Relaxed point defects in SbP2AsIn4 (C2)

Each is one defect in a periodic cell, named by the atoms that it adds and removes. Nearby atoms may have rearranged, and its site needn't be the most stable one. Unless it was free, the lattice is the bulk crystal's, which may come from another functional.

Sb in place of one In atom (As6In23P12Sb7, charge -3, atomic moments summing to 0.5 μB), loosely relaxed in r2SCAN+rVV10:
48
Lattice="6.7976 9.1422 -0.0072 6.7976 -9.1422 -0.0072 5.4506 0 -10.89" pbc="T T T"
In 12.201 4.795 -10.857
In 12.207 -1.451 -10.816
In 12.236 -7.108 -10.495
P 10.165 -0.031 -10.168
P 10.14 6.155 -10.171
In 14.941 -4.49 -9.618
In 15.126 1.563 -9.546
In 8.355 -1.723 -9.441
Sb 6.226 -0.054 -8.76
Sb 12.925 3.106 -8.756
Sb 12.62 -3.201 -8.679
Sb 10.73 -5.71 -8.444
In 10.788 1.395 -8.119
In 10.799 7.543 -8.119
As 8.789 3.051 -7.585
As 9.161 -3.184 -7.401
As 15.637 0.027 -7.419
In 13.536 -1.419 -6.719
In 6.918 -4.348 -6.634
In 6.829 1.571 -6.559
P 11.513 0.05 -6.059
P 11.55 6.139 -6.118
P 11.579 -6.14 -6.03
In 9.492 4.637 -5.617
In 9.446 -1.424 -5.467
In 9.524 -7.546 -5.381
P 7.504 -6.057 -4.773
P 7.523 6.116 -4.842
P 7.519 0.054 -4.637
In 12.243 -4.409 -4.257
In 5.444 -1.401 -4.215
In 12.249 1.614 -4.154
As 10.111 3.095 -3.616
As 10.179 -2.979 -3.4
As 3.359 -0.022 -3.374
In 8.247 -4.682 -2.753
In 8.166 7.459 -2.771
In 8.321 1.419 -2.598
Sb 6.043 -3.082 -2.074
Sb 6.091 3.07 -2.067
Sb 13.017 0.089 -1.922
In 10.618 4.502 -1.396
In 10.789 -1.495 -1.276
In 3.942 1.439 -1.233
P 8.864 -6.046 -0.674
P 8.831 6.129 -0.653
P 8.771 -0.073 -0.56
P 11.183 2.262 -0.54

Sb in place of one In atom (As6In23P12Sb7, charge -5, atomic moments summing to 0.6 μB), relaxed in r2SCAN+rVV10:
48
Lattice="6.7976 9.1422 -0.0072 6.7976 -9.1422 -0.0072 5.4506 0 -10.89" pbc="T T T"
In 12.309 4.912 -10.695
P 10.094 -6.16 -10.613
In 12.596 -1.391 -10.378
P 10.304 -0.026 -10.254
P 10.16 6.137 -10.087
In 9.032 -2.203 -9.748
Sb 11.203 -4.167 -9.492
In 15.143 1.463 -9.537
In 14.582 -4.17 -9.396
Sb 6.336 -0.053 -8.95
Sb 12.961 3.05 -8.722
In 10.709 1.352 -8.13
In 10.866 7.68 -8.141
As 8.798 3.097 -7.623
As 7.941 -2.136 -7.358
As 15.524 -0.083 -7.432
In 13.322 -2.101 -7.327
Sb 10.397 -4.28 -6.86
In 6.894 1.525 -6.7
In 6.917 -4.421 -6.604
P 11.652 -0.14 -6.261
P 11.504 6.125 -6.136
P 11.705 -6.263 -5.843
In 9.458 4.665 -5.626
In 9.555 -7.627 -5.46
In 9.61 -1.43 -5.411
P 7.465 6.08 -4.893
P 7.577 -6.091 -4.751
P 7.554 0.054 -4.671
In 12.327 1.491 -4.403
In 5.519 -1.467 -4.234
In 5.598 4.566 -4.03
As 10.206 2.96 -3.749
As 10.291 -3.044 -3.381
As 3.422 -0.034 -3.405
In 8.264 7.418 -2.872
In 8.27 -4.67 -2.721
In 8.266 1.462 -2.686
Sb 12.993 -0.015 -2.136
Sb 6.197 -2.94 -1.959
Sb 6.15 3.051 -1.787
In 10.758 4.45 -1.706
In 10.865 -1.594 -1.226
In 3.881 1.44 -1.21
P 8.935 6.03 -0.822
P 8.991 0.05 -0.692
P 8.893 -5.95 -0.615
In 6.857 -7.393 -0.018

Sb in place of one As atom (As5In24P12Sb7, charge -2), loosely relaxed in r2SCAN+rVV10:
48
Lattice="6.7976 9.1422 -0.0072 6.7976 -9.1422 -0.0072 5.4506 0 -10.89" pbc="T T T"
In 12.253 4.695 -10.866
P 10.211 -6.135 -10.221
P 10.223 0.002 -10.156
P 10.149 5.997 -10.218
In 15.068 1.431 -9.68
In 8.3 -1.587 -9.594
In 8.209 4.492 -9.488
Sb 12.903 -2.972 -8.789
Sb 6.134 -0.028 -8.8
Sb 12.991 3.063 -8.758
In 10.797 -4.699 -8.181
In 10.784 7.413 -8.205
In 10.885 1.372 -8.114
As 15.685 -0.004 -7.553
As 8.889 -3.023 -7.451
As 8.884 2.963 -7.447
In 6.727 -4.309 -6.604
In 13.654 -1.39 -6.602
In 6.859 1.52 -6.578
P 11.612 -6.083 -6.191
P 11.621 0.045 -6.071
P 11.456 6.185 -6.104
In 9.518 -7.42 -5.646
In 9.579 4.587 -5.494
In 9.593 -1.418 -5.436
P 7.475 -5.951 -4.834
P 7.5 5.995 -4.829
P 7.515 -0.117 -4.745
In 4.95 -0.942 -4.276
In 12.207 -4.53 -4.249
In 12.334 1.642 -4.202
As 10.17 -3.079 -3.442
As 10.239 3.049 -3.429
Sb 2.385 0.618 -3.138
In 8.352 1.314 -2.841
In 8.169 -4.659 -2.727
In 8.146 7.242 -2.709
Sb 5.998 -2.909 -2.295
Sb 6.207 3.003 -2.099
Sb 12.819 -0.105 -2.038
In 10.675 -1.669 -1.256
In 10.859 4.5 -1.293
In 4.036 1.556 -1.136
P 8.811 -0.037 -0.713
P 8.847 -6.01 -0.614
P 8.896 6.007 -0.617
In 6.749 -1.397 -0.095
In 6.84 -7.467 -0.031

Sb in place of one As atom (As5In24P12Sb7, charge -4), loosely relaxed in r2SCAN+rVV10:
48
Lattice="6.7976 9.1422 -0.0072 6.7976 -9.1422 -0.0072 5.4506 0 -10.89" pbc="T T T"
In 12.15 -1.345 -10.816
P 10.225 -6.053 -10.223
P 10.117 0.039 -10.186
P 10.1 5.991 -10.218
In 15.091 1.494 -9.668
In 8.116 4.404 -9.672
In 8.254 -1.57 -9.535
Sb 6.076 0.006 -8.778
Sb 12.974 3.1 -8.77
Sb 12.967 -2.957 -8.691
In 10.716 7.399 -8.204
In 10.807 -4.654 -8.148
In 10.833 1.417 -8.144
As 15.701 0.037 -7.569
As 8.934 3.13 -7.465
As 8.832 -3.04 -7.423
In 6.944 1.645 -6.644
In 6.687 -4.36 -6.506
In 13.692 -1.268 -6.501
P 11.665 -6.042 -6.185
P 11.569 0.089 -6.073
P 11.464 6.242 -6.058
In 3.668 0.908 -5.572
In 9.625 -1.468 -5.427
In 9.525 4.712 -5.432
P 7.422 -6.045 -4.804
P 7.682 0.038 -4.781
P 7.466 6.104 -4.716
In 12.215 -4.489 -4.229
In 5.334 -0.97 -4.242
In 12.196 1.718 -4.161
Sb 8.749 -8.21 -3.447
As 10.096 -3.115 -3.417
As 10.136 3.164 -3.379
In 8.234 1.461 -2.752
In 8.115 -4.813 -2.675
In 8.176 7.467 -2.651
Sb 6.107 -2.927 -2.169
Sb 5.98 2.964 -2.077
Sb 12.665 -0.074 -1.995
In 4.309 0.603 -1.851
In 4.015 -4.537 -1.261
In 10.563 -1.67 -1.233
P 9.021 -6.283 -0.757
P 8.737 0.024 -0.672
P 8.82 6.065 -0.596
In 6.859 -7.413 -0.051
In 6.729 4.689 -0.024

Sb in place of one As atom (As5In24P12Sb7, charge -3, atomic moments summing to 0.6 μB), loosely relaxed in r2SCAN+rVV10:
48
Lattice="6.7976 9.1422 -0.0072 6.7976 -9.1422 -0.0072 5.4506 0 -10.89" pbc="T T T"
In 12.191 -1.295 -10.723
P 10.256 -6.019 -10.254
P 10.166 5.875 -10.278
P 10.09 0.046 -10.172
In 15.214 1.436 -9.718
In 14.902 -4.649 -9.613
In 8.315 -1.665 -9.482
Sb 6.152 -0.04 -8.787
Sb 13.018 2.912 -8.839
Sb 13.087 -2.787 -8.516
In 10.846 7.266 -8.29
In 10.993 -4.627 -8.219
In 10.844 1.325 -8.121
As 15.917 -0.033 -7.663
As 9.007 3.11 -7.512
As 8.942 -3.155 -7.384
In 6.799 -4.532 -6.694
In 7.091 1.577 -6.667
P 11.897 -6.002 -6.254
P 11.561 6.06 -6.163
In 13.948 -0.848 -6.052
P 11.52 0.069 -6.019
In 3.764 1.083 -5.69
In 9.479 4.725 -5.477
In 9.642 -1.559 -5.39
P 7.649 -0.09 -4.805
P 7.01 -5.895 -4.564
P 7.587 6.198 -4.572
In 5.214 -1.094 -4.488
In 5.571 4.621 -4.201
Sb 8.395 -7.943 -4.075
In 11.82 1.674 -4.037
As 10.186 -3.183 -3.401
As 9.854 3.187 -3.331
In 8.102 1.298 -2.729
In 8.022 -4.546 -2.642
In 8.627 7.596 -2.535
Sb 5.923 -2.712 -2.138
Sb 12.856 -0.113 -2.066
Sb 5.808 2.749 -2.113
In 3.508 0.973 -1.593
In 10.737 -1.7 -1.259
In 10.743 4.609 -1.281
P 8.784 -6.093 -0.721
P 8.847 -0.06 -0.691
P 8.767 5.99 -0.496
In 6.731 4.49 -0.102
In 6.776 -7.478 -0.034

Sb in place of one P atom (As6In24P11Sb7, charge -2), loosely relaxed in r2SCAN+rVV10:
48
Lattice="6.7976 9.1422 -0.0072 6.7976 -9.1422 -0.0072 5.4506 0 -10.89" pbc="T T T"
P 10.131 -6.226 -10.339
P 10.166 0.02 -10.231
P 10.164 6.074 -10.194
In 8.292 -1.622 -9.579
In 15.057 1.361 -9.555
In 8.249 4.474 -9.638
Sb 12.898 -3.059 -8.941
Sb 12.957 3.084 -8.885
Sb 6.105 -0.059 -8.833
In 10.755 -4.745 -8.385
In 10.812 1.444 -8.197
In 10.711 7.474 -8.117
As 8.94 -3.047 -7.463
As 15.407 -0.213 -7.462
As 8.901 3.089 -7.481
In 6.884 -4.492 -6.686
In 6.981 1.483 -6.668
In 13.264 -1.761 -6.503
Sb 11.495 -6.205 -6.161
P 11.489 0.078 -6.171
P 11.636 6.094 -6.169
In 9.322 -7.769 -5.47
In 9.627 -1.509 -5.383
In 9.706 4.594 -5.427
P 7.465 -6.122 -4.772
In 12.111 -3.844 -4.789
P 7.566 -0.06 -4.756
P 7.837 6.067 -4.677
In 5.463 -1.444 -4.277
In 12.241 1.555 -4.243
As 3.456 0.019 -3.39
As 10.182 2.94 -3.446
As 10.086 -3.065 -3.288
In 8.102 1.454 -2.757
In 8.186 -4.769 -2.717
In 8.448 7.423 -2.691
Sb 6.017 3.281 -2.381
Sb 6.041 -3.084 -2.088
Sb 12.962 -0.149 -2.142
In 4.107 1.549 -1.321
In 10.695 4.425 -1.349
In 10.706 -1.581 -1.24
P 8.862 -6.172 -0.695
P 8.825 0.056 -0.722
P 8.878 6.038 -0.616
In 6.795 -7.517 -0.071
In 6.779 -1.291 -0.076
In 6.74 4.725 -0.125

Sb in place of one P atom (As6In24P11Sb7, charge -4), loosely relaxed in r2SCAN+rVV10:
48
Lattice="6.7976 9.1422 -0.0072 6.7976 -9.1422 -0.0072 5.4506 0 -10.89" pbc="T T T"
In 12.236 -1.381 -10.895
In 12.303 -7.538 -10.796
P 10.157 -6.159 -10.399
P 10.171 -0.08 -10.203
P 10.193 6.112 -10.198
In 8.177 -1.689 -9.736
In 8.309 4.475 -9.648
In 15.131 1.443 -9.514
Sb 12.872 -3.159 -8.859
Sb 12.918 3.03 -8.864
Sb 6.344 0.056 -8.611
In 10.628 -4.744 -8.27
In 10.916 7.556 -8.219
In 10.795 1.318 -8.129
As 8.84 -3.008 -7.471
As 8.872 3.009 -7.543
As 15.597 -0.116 -7.444
Sb 11.412 -7.058 -7.013
In 6.808 -4.479 -6.684
In 13.584 -1.562 -6.68
P 11.592 6.161 -6.162
P 11.538 -0.091 -6.106
In 7.043 2.469 -5.572
In 9.568 4.704 -5.61
In 9.332 -7.613 -5.336
In 9.513 -1.529 -5.312
In 12.051 -4.308 -5.191
P 7.397 -6.06 -4.727
P 7.556 0.007 -4.719
P 7.623 6.123 -4.749
In 5.466 -1.357 -4.291
In 12.199 1.534 -4.22
As 10.087 2.972 -3.619
As 10.287 -3.116 -3.34
As 3.416 0.021 -3.333
In 8.33 7.443 -2.753
In 8.25 -4.652 -2.725
In 8.136 1.384 -2.626
Sb 5.989 3.198 -2.413
Sb 6.049 -3.047 -2.128
Sb 12.93 -0.069 -2.041
In 10.751 4.338 -1.51
In 10.677 -1.586 -1.253
In 4.095 1.527 -1.228
P 8.88 5.923 -0.77
P 8.851 -6.126 -0.715
P 8.825 0.028 -0.579
In 6.708 4.685 -0.147

As in place of one In atom (As7In23P12Sb6, charge -2), loosely relaxed in r2SCAN+rVV10:
48
Lattice="6.7976 9.1422 -0.0072 6.7976 -9.1422 -0.0072 5.4506 0 -10.89" pbc="T T T"
In 12.158 -1.428 -10.883
In 12.265 4.798 -10.874
P 16.718 2.912 -10.581
In 12.3 -7.117 -10.481
P 10.149 -0.021 -10.173
P 10.211 6.165 -10.221
In 14.953 1.424 -9.646
In 8.307 4.582 -9.649
In 8.343 -1.734 -9.467
Sb 12.861 -3.15 -8.782
Sb 12.903 3.099 -8.758
Sb 6.218 -0.049 -8.741
As 11.23 -5.324 -8.48
In 10.772 1.413 -8.12
In 10.79 7.537 -8.139
As 9.185 -3.253 -7.488
As 15.614 0.029 -7.473
As 8.799 3.061 -7.525
In 6.93 -4.337 -6.657
In 13.533 -1.417 -6.652
In 6.823 1.576 -6.54
P 11.62 -6.071 -6.117
P 11.497 0.038 -6.077
P 11.532 6.113 -6.142
In 9.556 -7.478 -5.475
In 9.45 -1.498 -5.544
In 9.482 4.655 -5.55
P 7.519 -6.043 -4.797
P 7.502 6.127 -4.781
P 7.517 -0.037 -4.698
In 12.234 -4.459 -4.239
In 5.417 -1.438 -4.241
In 12.278 1.619 -4.202
As 10.104 3.011 -3.595
As 3.365 0.026 -3.45
As 10.193 -2.985 -3.435
In 8.273 -4.684 -2.764
In 8.153 7.568 -2.759
In 8.238 1.362 -2.702
Sb 6.032 -3.12 -2.101
Sb 6.107 3.049 -2.047
Sb 12.981 0.19 -1.909
In 10.57 4.478 -1.473
In 10.83 -1.511 -1.327
In 3.956 1.418 -1.27
P 8.901 -6.056 -0.697
P 8.782 -0.104 -0.672
P 8.837 6.166 -0.707

As in place of one In atom (As7In23P12Sb6, charge -4), loosely relaxed in r2SCAN+rVV10:
48
Lattice="6.7976 9.1422 -0.0072 6.7976 -9.1422 -0.0072 5.4506 0 -10.89" pbc="T T T"
In 12.316 -1.477 -10.857
P 10.175 -6.325 -10.264
P 10.264 6.247 -10.162
P 10.216 -0.202 -10.086
In 8.063 -1.557 -9.555
In 15.001 1.399 -9.632
In 8.617 4.425 -9.494
Sb 6.03 0.361 -9.177
Sb 13.014 -3.303 -8.851
Sb 12.813 2.995 -8.854
In 10.707 -4.855 -8.274
In 10.747 1.295 -8.055
In 10.974 7.669 -8.149
As 8.815 -3.098 -7.518
As 15.601 -0.05 -7.459
As 8.874 3.001 -7.289
In 6.717 -4.491 -6.704
In 13.557 -1.573 -6.699
In 6.732 1.523 -6.742
P 11.485 -6.121 -6.146
P 11.521 -0.107 -6.05
P 11.487 6.126 -6.124
In 9.451 -7.544 -5.466
In 9.485 -1.585 -5.44
In 9.502 4.649 -5.32
P 7.387 -6.145 -4.901
P 7.501 -0.017 -4.825
P 7.422 6.069 -4.698
In 5.353 -1.33 -4.287
In 12.099 -4.531 -4.221
In 12.296 1.435 -4.11
As 9.961 -3.191 -3.416
As 3.271 0.02 -3.424
As 10.268 3.021 -3.391
In 8.348 1.314 -2.775
In 7.89 -4.863 -2.747
In 7.992 7.601 -2.683
Sb 5.917 -2.954 -2.131
Sb 6.204 2.957 -2.124
Sb 13.033 0.388 -1.607
In 10.969 -1.597 -1.478
In 4.156 1.249 -1.205
In 10.714 4.431 -1.164
P 9.689 -5.797 -0.839
P 8.896 -0.13 -0.712
P 8.81 6.105 -0.709
As 7.382 -6.157 -0.52
In 6.741 4.779 -0.038

As in place of one In atom (As7In23P12Sb6, charge -6), loosely relaxed in r2SCAN+rVV10:
48
Lattice="6.7976 9.1422 -0.0072 6.7976 -9.1422 -0.0072 5.4506 0 -10.89" pbc="T T T"
P 16.685 2.424 -10.641
In 12.415 -7.027 -10.276
P 10.172 -0.029 -10.103
P 10.33 6.191 -10.146
In 8.477 4.556 -9.602
In 14.806 1.114 -9.547
In 8.31 -1.7 -9.375
Sb 13.045 -3.047 -8.783
As 9.673 -5.299 -8.684
Sb 12.966 3.093 -8.719
Sb 6.271 0.044 -8.505
P 11.939 -5.257 -8.268
In 10.829 7.584 -8.062
In 10.821 1.417 -8.02
As 8.789 3.006 -7.462
As 15.608 -0.03 -7.334
As 9.1 -2.995 -7.221
In 6.914 -4.319 -6.525
In 13.594 -1.511 -6.445
In 6.496 1.899 -6.207
In 9.96 -6.901 -6.093
P 11.526 6.127 -6.056
P 11.539 0.011 -5.97
In 9.46 4.671 -5.513
In 12.015 -4.797 -5.167
In 9.469 -1.42 -5.148
P 7.626 -6.076 -4.795
P 7.424 -0.039 -4.604
P 7.478 6.016 -4.594
In 5.327 -1.423 -4.093
In 12.384 1.612 -4.123
As 10.088 2.916 -3.608
As 3.32 0.15 -3.497
As 10.434 -3.105 -3.329
In 8.392 -4.68 -2.769
In 8.331 7.533 -2.675
In 8.073 1.421 -2.645
Sb 5.992 3.225 -2.231
Sb 6.017 -3.289 -2.071
Sb 13.086 0.16 -1.801
In 10.604 4.244 -1.396
In 10.86 -1.52 -1.284
In 4.057 1.402 -1.277
P 8.697 -0.187 -0.724
P 8.974 -6.055 -0.648
P 8.954 6.042 -0.574
In 6.635 -1.508 -0.036
In 6.836 4.707 -0.021

As in place of one In atom (As7In23P12Sb6, charge -1, atomic moments summing to 0.5 μB), loosely relaxed in r2SCAN+rVV10:
48
Lattice="6.7976 9.1422 -0.0072 6.7976 -9.1422 -0.0072 5.4506 0 -10.89" pbc="T T T"
In 12.222 -7.403 -10.861
P 10.08 -6.127 -10.307
P 10.118 0.006 -10.187
P 10.173 6.111 -10.216
In 14.999 1.463 -9.608
In 8.242 4.55 -9.597
In 8.31 -1.694 -9.453
Sb 12.868 -3.037 -8.769
Sb 6.158 -0.006 -8.786
Sb 12.898 3.103 -8.779
As 11.551 -5.381 -8.411
In 10.791 7.503 -8.151
In 10.763 1.421 -8.146
As 9.162 -3.255 -7.511
As 15.63 0.013 -7.476
As 8.806 3.065 -7.472
In 6.918 -4.351 -6.671
In 13.552 -1.377 -6.603
In 6.792 1.594 -6.568
P 11.573 -6.052 -6.074
P 11.48 0.047 -6.106
P 11.544 6.119 -6.135
In 9.469 -1.519 -5.558
In 9.501 -7.491 -5.485
In 9.516 4.659 -5.5
P 7.488 -6.048 -4.799
P 7.522 6.132 -4.77
P 7.517 -0.044 -4.748
In 12.224 1.658 -4.263
In 12.235 -4.414 -4.213
In 5.414 -1.426 -4.241
As 3.375 0.057 -3.452
As 10.128 3.055 -3.485
As 10.153 -3.004 -3.437
In 8.248 -4.702 -2.762
In 8.252 7.525 -2.753
In 8.241 1.359 -2.749
Sb 6.055 -3.08 -2.086
Sb 12.895 0.024 -2.1
Sb 6.101 3.037 -2.079
In 10.743 -1.581 -1.294
In 3.927 1.46 -1.269
In 10.655 4.489 -1.335
P 8.837 -6.068 -0.682
P 8.809 -0.029 -0.666
P 8.846 6.15 -0.674
In 6.708 -1.339 -0.01
In 6.797 4.786 -0.016

As in place of one In atom (As7In23P12Sb6, charge -3, atomic moments summing to 0.5 μB), loosely relaxed in r2SCAN+rVV10:
48
Lattice="6.7976 9.1422 -0.0072 6.7976 -9.1422 -0.0072 5.4506 0 -10.89" pbc="T T T"
In 12.286 -1.448 -10.846
P 10.207 -6.345 -10.244
P 10.194 -0.17 -10.079
P 10.245 6.216 -10.145
In 14.992 1.433 -9.597
In 8.058 -1.548 -9.53
In 8.547 4.417 -9.502
Sb 5.996 0.354 -9.191
Sb 12.811 3.033 -8.854
Sb 12.987 -3.266 -8.844
In 10.701 -4.85 -8.256
In 10.747 1.332 -8.068
In 10.955 7.663 -8.14
As 8.82 -3.092 -7.503
As 15.6 -0.045 -7.451
As 8.847 2.999 -7.304
In 6.721 -4.478 -6.698
In 13.577 -1.569 -6.684
In 6.705 1.513 -6.746
P 11.483 -6.111 -6.131
P 11.543 -0.09 -6.086
P 11.486 6.129 -6.126
In 9.461 -7.54 -5.459
In 9.512 -1.548 -5.451
In 9.502 4.649 -5.339
P 7.419 -6.113 -4.88
P 7.499 -0.024 -4.836
P 7.433 6.074 -4.691
In 5.38 -1.372 -4.272
In 12.115 -4.52 -4.212
In 12.301 1.464 -4.164
As 10.019 -3.118 -3.405
As 3.316 0.021 -3.424
As 10.271 3.018 -3.411
In 8.343 1.33 -2.808
In 7.935 -4.83 -2.738
In 8.109 7.556 -2.684
Sb 5.935 -2.982 -2.093
Sb 6.217 2.968 -2.127
Sb 13.009 0.258 -1.731
In 10.844 -1.587 -1.349
In 4.186 1.255 -1.22
In 10.721 4.394 -1.159
P 9.651 -5.808 -0.865
P 8.843 -0.067 -0.694
P 8.84 6.088 -0.68
As 7.348 -6.368 -0.609
In 6.743 4.788 -0.052

As in place of one In atom (As7In23P12Sb6, charge -5, atomic moments summing to 0.5 μB), loosely relaxed in r2SCAN+rVV10:
48
Lattice="6.7976 9.1422 -0.0072 6.7976 -9.1422 -0.0072 5.4506 0 -10.89" pbc="T T T"
P 16.686 2.526 -10.505
In 12.414 -7.119 -10.392
P 10.318 6.167 -10.154
P 10.159 0.02 -10.128
In 14.806 1.105 -9.553
In 8.451 4.555 -9.571
In 8.306 -1.657 -9.412
Sb 13.042 -2.989 -8.781
Sb 12.951 3.072 -8.732
As 9.801 -5.4 -8.455
Sb 6.253 0.035 -8.524
P 12.068 -5.263 -8.276
In 10.838 7.546 -8.072
In 10.807 1.42 -8.018
As 8.797 3.012 -7.416
As 9.126 -2.965 -7.271
As 15.624 -0.056 -7.339
In 6.95 -4.331 -6.567
In 13.598 -1.496 -6.428
In 6.524 1.838 -6.244
P 11.557 6.112 -6.06
P 11.554 0.037 -5.967
In 9.891 -7.094 -5.855
In 9.483 4.677 -5.471
In 11.897 -4.82 -5.37
In 9.484 -1.392 -5.182
P 7.611 -6.056 -4.77
P 7.442 -0.022 -4.595
P 7.416 5.955 -4.622
In 5.341 -1.412 -4.123
In 12.371 1.635 -4.113
As 3.308 0.134 -3.509
As 10.108 2.943 -3.537
As 10.439 -3.099 -3.381
In 8.391 -4.636 -2.757
In 8.275 7.504 -2.711
In 8.078 1.438 -2.625
Sb 5.996 3.255 -2.305
Sb 6.012 -3.246 -2.07
Sb 13.063 0.143 -1.814
In 10.84 -1.552 -1.294
In 4.069 1.456 -1.31
In 10.613 4.295 -1.339
P 8.975 -6.033 -0.652
P 8.709 -0.185 -0.722
P 8.916 6.072 -0.589
In 6.618 -1.464 -0.042
In 6.823 4.687 -0.043

As in place of one P atom (As7In24P11Sb6, charge -2), loosely relaxed in r2SCAN+rVV10:
48
Lattice="6.7976 9.1422 -0.0072 6.7976 -9.1422 -0.0072 5.4506 0 -10.89" pbc="T T T"
In 12.233 -7.442 -10.864
In 12.235 -1.35 -10.868
P 10.131 -6.105 -10.294
P 10.182 -0.007 -10.177
P 10.168 6.091 -10.191
In 8.292 -1.668 -9.637
In 15.07 1.446 -9.562
In 8.265 4.48 -9.61
Sb 12.907 3.092 -8.892
Sb 12.872 -3.126 -8.803
Sb 6.221 -0.033 -8.798
In 10.786 7.534 -8.163
In 10.734 -4.79 -8.115
In 10.849 1.359 -8.108
As 8.895 -3.033 -7.423
As 15.555 -0.059 -7.448
As 8.98 3.115 -7.45
As 11.308 -7.081 -7.006
In 6.804 -4.455 -6.68
In 13.592 -1.554 -6.615
In 7.039 1.595 -6.584
P 11.559 -0.041 -6.093
P 11.576 6.171 -6.134
In 9.381 -7.583 -5.36
In 9.564 4.755 -5.428
In 9.581 -1.521 -5.316
In 12.032 -4.538 -5.053
P 7.444 -6.032 -4.74
P 7.598 -0.006 -4.701
P 7.533 6.074 -4.693
In 5.46 -1.349 -4.267
In 12.24 1.581 -4.223
As 10.155 3.02 -3.51
As 3.406 0.038 -3.362
As 10.301 -3.102 -3.346
In 8.265 -4.624 -2.725
In 8.161 1.465 -2.676
In 8.316 7.466 -2.747
Sb 5.984 3.183 -2.399
Sb 6.069 -3.017 -2.097
Sb 12.921 -0.042 -2.058
In 10.745 4.432 -1.39
In 10.685 -1.575 -1.257
In 4.052 1.516 -1.251
P 8.849 -6.108 -0.693
P 8.875 6.031 -0.713
P 8.807 0.045 -0.641
In 6.723 4.747 -0.185

As in place of one P atom (As7In24P11Sb6, charge -4), loosely relaxed in r2SCAN+rVV10:
48
Lattice="6.7976 9.1422 -0.0072 6.7976 -9.1422 -0.0072 5.4506 0 -10.89" pbc="T T T"
In 12.269 -7.481 -10.741
P 10.213 -6.032 -10.176
P 10.172 -0.089 -10.224
P 10.179 6.12 -10.224
In 8.195 -1.703 -9.724
In 15.165 1.477 -9.572
In 8.311 4.485 -9.64
Sb 12.84 -3.187 -8.88
Sb 12.918 3.024 -8.865
Sb 6.337 0.036 -8.604
In 10.774 1.333 -8.154
In 10.897 7.545 -8.224
In 10.796 -4.794 -7.745
As 8.843 -3.045 -7.479
As 15.566 -0.123 -7.515
As 8.856 3.023 -7.519
As 11.337 -7.254 -7.138
In 13.551 -1.548 -6.752
In 6.787 -4.483 -6.678
P 11.557 6.142 -6.16
P 11.518 -0.071 -6.125
In 6.814 2.344 -5.821
In 9.523 4.688 -5.557
In 9.406 -7.625 -5.465
In 9.474 -1.51 -5.375
In 12.213 -4.41 -4.999
P 7.46 -6.086 -4.765
P 7.533 0.039 -4.75
P 7.611 6.196 -4.78
In 5.455 -1.364 -4.3
In 12.223 1.55 -4.249
As 10.138 3.014 -3.556
As 10.29 -3.098 -3.42
As 3.397 0.034 -3.384
In 8.28 -4.669 -2.753
In 8.155 1.424 -2.694
In 8.287 7.492 -2.743
Sb 5.993 3.195 -2.326
Sb 6.071 -3.055 -2.151
Sb 12.912 -0.005 -2.018
In 10.8 4.334 -1.382
In 10.679 -1.588 -1.306
In 4.059 1.499 -1.253
P 8.879 5.95 -0.787
P 8.855 -6.122 -0.712
P 8.833 0.049 -0.633
In 6.726 4.715 -0.107
In 6.804 -1.378 -0.031

As in place of one P atom (As7In24P11Sb6, charge -3, atomic moments summing to 0.5 μB), loosely relaxed in r2SCAN+rVV10:
48
Lattice="6.7976 9.1422 -0.0072 6.7976 -9.1422 -0.0072 5.4506 0 -10.89" pbc="T T T"
In 12.243 -7.47 -10.765
P 10.177 -6.044 -10.201
P 10.177 -0.057 -10.209
P 10.165 6.088 -10.237
In 8.225 -1.675 -9.691
In 15.129 1.457 -9.588
In 8.274 4.484 -9.629
Sb 12.912 3.034 -8.864
Sb 12.835 -3.166 -8.846
Sb 6.299 0.035 -8.631
In 10.859 7.534 -8.238
In 10.784 1.341 -8.132
In 10.779 -4.792 -7.829
As 8.852 -3.032 -7.464
As 15.553 -0.119 -7.51
As 8.896 3.075 -7.485
As 11.288 -7.253 -7.188
In 6.796 -4.477 -6.674
In 13.556 -1.55 -6.705
P 11.571 6.16 -6.162
P 11.528 -0.054 -6.116
In 6.81 2.23 -6.025
In 9.552 4.734 -5.512
In 9.403 -7.631 -5.448
In 9.488 -1.481 -5.391
In 12.241 -4.552 -4.882
P 7.461 -6.084 -4.768
P 7.543 0.069 -4.753
P 7.58 6.167 -4.748
In 5.468 -1.35 -4.298
In 12.221 1.57 -4.245
As 10.291 -3.115 -3.466
As 10.142 3.03 -3.534
As 3.405 0.033 -3.384
In 8.283 -4.675 -2.762
In 8.185 1.415 -2.682
In 8.291 7.498 -2.74
Sb 6.021 3.156 -2.272
Sb 6.089 -3.04 -2.144
Sb 12.916 -0.003 -2.037
In 10.79 4.382 -1.376
In 10.717 -1.618 -1.338
In 4.034 1.493 -1.251
P 8.882 5.995 -0.76
P 8.844 -6.121 -0.706
P 8.851 0.007 -0.652
In 6.75 4.733 -0.1
In 6.796 -1.369 -0.018
